Relaxed crystal structures

La3SbO7 (Cmcm), relaxed in HSE06:
{"group": "Cmcm", "cell": {"a": 11.118, "b": 7.633, "c": 7.758}, "sites": [["La", "4a", 0, 0, 0], ["La", "8g", 0.2278, 0.2938, 0.25], ["Sb", "4b", 0, 0.5, 0], ["O", "4c", 0, 0.4275, 0.25], ["O", "8g", 0.1309, 0.0216, 0.25], ["O", "16h", 0.1242, 0.3168, 0.5324]]}

SrLa2WO7 (Cmcm), relaxed in HSE06:
{"group": "Cmcm", "cell": {"a": 11.056, "b": 7.785, "c": 7.722}, "sites": [["Sr", "4a", 0, 0, 0], ["La", "8g", 0.2282, 0.2913, 0.25], ["W", "4b", 0, 0.5, 0], ["O", "4c", 0, 0.4447, 0.25], ["O", "8g", 0.144, 0.0219, 0.25], ["O", "16h", 0.1207, 0.3309, 0.5319]]}

La3PaO7 (Cmcm), relaxed in HSE06:
{"group": "Cmcm", "cell": {"a": 11.25, "b": 7.866, "c": 8.093}, "sites": [["La", "4a", 0, 0, 0], ["La", "8g", 0.2338, 0.276, 0.25], ["Pa", "4b", 0, 0.5, 0], ["O", "4c", 0, 0.4108, 0.25], ["O", "8g", 0.1327, 0.0162, 0.25], ["O", "16h", 0.1287, 0.3, 0.5308]]}

La2ThTiO7 (Cmcm), relaxed in HSE06:
{"group": "Cmcm", "cell": {"a": 11.216, "b": 7.137, "c": 7.647}, "sites": [["Th", "4a", 0, 0, 0], ["La", "8g", 0.2157, 0.3245, 0.25], ["Ti", "4b", 0, 0.5, 0], ["O", "4c", 0, 0.4384, 0.25], ["O", "8g", 0.1207, 0.0307, 0.25], ["O", "16h", 0.1219, 0.3025, 0.5329]]}

La2YTaO7 (Cmcm), relaxed in PBEsol:
{"group": "Cmcm", "cell": {"a": 11.053, "b": 7.368, "c": 7.608}, "sites": [["Y", "4a", 0, 0, 0], ["La", "8g", 0.2269, 0.3012, 0.25], ["Ta", "4b", 0, 0.5, 0], ["O", "4c", 0, 0.4319, 0.25], ["O", "8g", 0.1225, 0.0253, 0.25], ["O", "16h", 0.1243, 0.3093, 0.5357]]}

LaY2TaO7 (Cmcm), relaxed in HSE06:
{"group": "Cmcm", "cell": {"a": 10.625, "b": 7.446, "c": 7.587}, "sites": [["La", "4a", 0, 0, 0], ["Y", "8g", 0.2323, 0.2817, 0.25], ["Ta", "4b", 0, 0.5, 0], ["O", "4c", 0, 0.4293, 0.25], ["O", "8g", 0.1413, 0.0186, 0.25], ["O", "16h", 0.1294, 0.3111, 0.5314]]}

La3NbO7 (Cmcm), relaxed in HSE06:
{"group": "Cmcm", "cell": {"a": 11.127, "b": 7.579, "c": 7.772}, "sites": [["La", "4a", 0, 0, 0], ["La", "8g", 0.2263, 0.297, 0.25], ["Nb", "4b", 0, 0.5, 0], ["O", "4c", 0, 0.4386, 0.25], ["O", "8g", 0.1305, 0.0231, 0.25], ["O", "16h", 0.1241, 0.3154, 0.5316]]}

SrLa2TeO7 (Cmcm), relaxed in HSE06:
{"group": "Cmcm", "cell": {"a": 11.035, "b": 7.837, "c": 7.782}, "sites": [["Sr", "4a", 0, 0, 0], ["La", "8g", 0.2312, 0.283, 0.25], ["Te", "4b", 0, 0.5, 0], ["O", "4c", 0, 0.4349, 0.25], ["O", "8g", 0.1446, 0.0173, 0.25], ["O", "16h", 0.1208, 0.3302, 0.5295]]}

SrLa2UO7 (Cmcm), relaxed in PBE0:
{"group": "Cmcm", "cell": {"a": 11.041, "b": 7.944, "c": 8.21}, "sites": [["Sr", "4a", 0, 0, 0], ["La", "8g", 0.2308, 0.2739, 0.25], ["U", "4b", 0, 0.5, 0], ["O", "4c", 0, 0.4203, 0.25], ["O", "8g", 0.1458, 0.0118, 0.25], ["O", "16h", 0.1274, 0.3208, 0.5284]]}

BaLa2UO7 (Cmcm), relaxed in PBE0:
{"group": "Cmcm", "cell": {"a": 11.138, "b": 8.038, "c": 8.314}, "sites": [["Ba", "4a", 0, 0, 0], ["La", "8g", 0.2302, 0.2744, 0.25], ["U", "4b", 0, 0.5, 0], ["O", "4c", 0, 0.4218, 0.25], ["O", "8g", 0.1537, 0.0113, 0.25], ["O", "16h", 0.1271, 0.3234, 0.5276]]}

LaNd2TaO7 (Cmcm), relaxed in HSE06:
{"group": "Cmcm", "cell": {"a": 10.951, "b": 7.585, "c": 7.698}, "sites": [["La", "4a", 0, 0, 0], ["Nd", "8g", 0.2274, 0.2924, 0.25], ["Ta", "4b", 0, 0.5, 0], ["O", "4c", 0, 0.434, 0.25], ["O", "8g", 0.133, 0.0213, 0.25], ["O", "16h", 0.1264, 0.3155, 0.5326]]}

PrSm2TaO7 (Cmcm), relaxed in PBE0:
{"group": "Cmcm", "cell": {"a": 10.816, "b": 7.497, "c": 7.649}, "sites": [["Pr", "4a", 0, 0, 0], ["Sm", "8g", 0.2284, 0.2893, 0.25], ["Ta", "4b", 0, 0.5, 0], ["O", "4c", 0, 0.4319, 0.25], ["O", "8g", 0.1355, 0.0205, 0.25], ["O", "16h", 0.1272, 0.3126, 0.5321]]}

Sm3TaO7 (Cmcm), relaxed in PBE0:
{"group": "Cmcm", "cell": {"a": 10.777, "b": 7.442, "c": 7.589}, "sites": [["Sm", "4a", 0, 0, 0], ["Sm", "8g", 0.2283, 0.2904, 0.25], ["Ta", "4b", 0, 0.5, 0], ["O", "4c", 0, 0.4296, 0.25], ["O", "8g", 0.1317, 0.0209, 0.25], ["O", "16h", 0.1271, 0.3113, 0.5334]]}

Nd3TaO7 (Cmcm), relaxed in HSE06:
{"group": "Cmcm", "cell": {"a": 10.938, "b": 7.522, "c": 7.667}, "sites": [["Nd", "4a", 0, 0, 0], ["Nd", "8g", 0.2273, 0.2931, 0.25], ["Ta", "4b", 0, 0.5, 0], ["O", "4c", 0, 0.4335, 0.25], ["O", "8g", 0.1313, 0.0215, 0.25], ["O", "16h", 0.1259, 0.3134, 0.5329]]}

LaNd2TaO7 (Pnma), relaxed in HSE06:
{"group": "Pnma", "cell": {"a": 7.672, "b": 10.936, "c": 7.681}, "sites": [["La", "4c", 0.0079, 0.25, 0.2198], ["Nd", "8d", 0.2487, 0.0226, 0.5412], ["Ta", "4c", 0.001, 0.25, 0.7492], ["O", "4c", 0.2477, 0.25, 0.6809], ["O", "8d", 0.0321, 0.1267, 0.9438], ["O", "8d", 0.0366, 0.6182, 0.4164], ["O", "8d", 0.2464, 0.6161, 0.7706]]}
